Crystal record: CsSrIrH6 (F-43m)

CsSrIrH6 was modelled from CsBaIrH6 (F-43m; itself a constructed crystal) by replacing Ba by Sr.

Method
Our DFT code relaxed the cell in r2SCAN, with our DFT code's soft PAW datasets, plane waves to 500 eV, Gaussian smearing of 0.02 eV. That geometry also served for the hybrid HSE06 (our DFT code). A copy was also relaxed with PBEsol (our DFT code) and r2SCAN+SOC (our DFT code).

Computing times, on virtual CPUs of a shared AMD EPYC server
Method | k-points | One run
r2SCAN (our DFT code) | 6×6×6 | 25 s on 1 CPU
PBEsol (our DFT code) | 6×6×6 | 19 s on 1 CPU
r2SCAN+SOC (our DFT code) | 6×6×6 | 38 s on 1 CPU
DD-r2SCANH (VASP) | 3×3×3 | not given
HSE06 (our DFT code) | 3×3×3 | 29 s on 1 CPU
RPA@r2SCAN (VASP) | n/a | not given
One run is the wall time to compute the 9-atom cell from scratch, at fixed geometry with those k-points, plus any analysis of its bands, orbitals and charges, which differs between methods. One run of DD-r2SCANH (VASP) leaves out the run for its permittivity. Semilocal runs correct the energies, forces and stresses of HSE06 (our DFT code) for a coarse k-mesh, and a single run's time leaves them out. The RPA's time for a cell covers about twenty starts of its program, on the primitive cell and several k-meshes, which count as one run.

The HSE06 k-mesh is coarse, which can put its gap about 0.05 eV off.

Structure
The crystal is cubic (F-43m). Its primitive cell in fractional coordinates:
a, b, c = 5.788, 5.788, 5.788 Å; α, β, γ = 60°, 60°, 60°
H 0.955 0.545 0.545
H 0.955 0.955 0.545
H 0.545 0.955 0.955
H 0.545 0.545 0.955
H 0.545 0.955 0.545
H 0.955 0.545 0.955
Cs 0 0 0
Sr 0.5 0.5 0.5
Ir 0.75 0.75 0.75

Properties
Property | r2SCAN | HSE06 | PBEsol | r2SCAN+SOC
Band gap (eV) | 3.28 | 4.23 | 2.88 | 2.94
Formation energy (eV/atom) | −0.532 | n/a | −0.486 | −0.532
Volume per atom (Å³) | 15.24 | n/a | 14.72 | 15.22
Mean static permittivity | 12.3 | n/a | 13.2 | n/a
Bulk modulus (GPa) | n/a | n/a | 33 | n/a
Harmonic-mean electron mass (m_e) | 0.885 | 0.903 | 0.940 | 0.912
Mean electronic permittivity | 3.36 | n/a | 3.72 | n/a
Shear modulus (GPa) | n/a | n/a | 4 | n/a

In r2SCAN the gap is nearly direct; the valence edge is mainly Ir d. The hybrid DD-r2SCANH in the program VASP disagrees on the band gap, giving 5.54 eV.

Stability
At 0 K, r2SCAN finds no imaginary vibration at the zone centre. The RPA's numerical error is about 5 meV per atom in a crystal with a clear gap and 15 in one without, or at times three times that, so it doesn't resolve smaller differences. In RPA@r2SCAN (VASP), at the r2SCAN geometry, this crystal's formation energy from the elements is −0.451 eV/atom.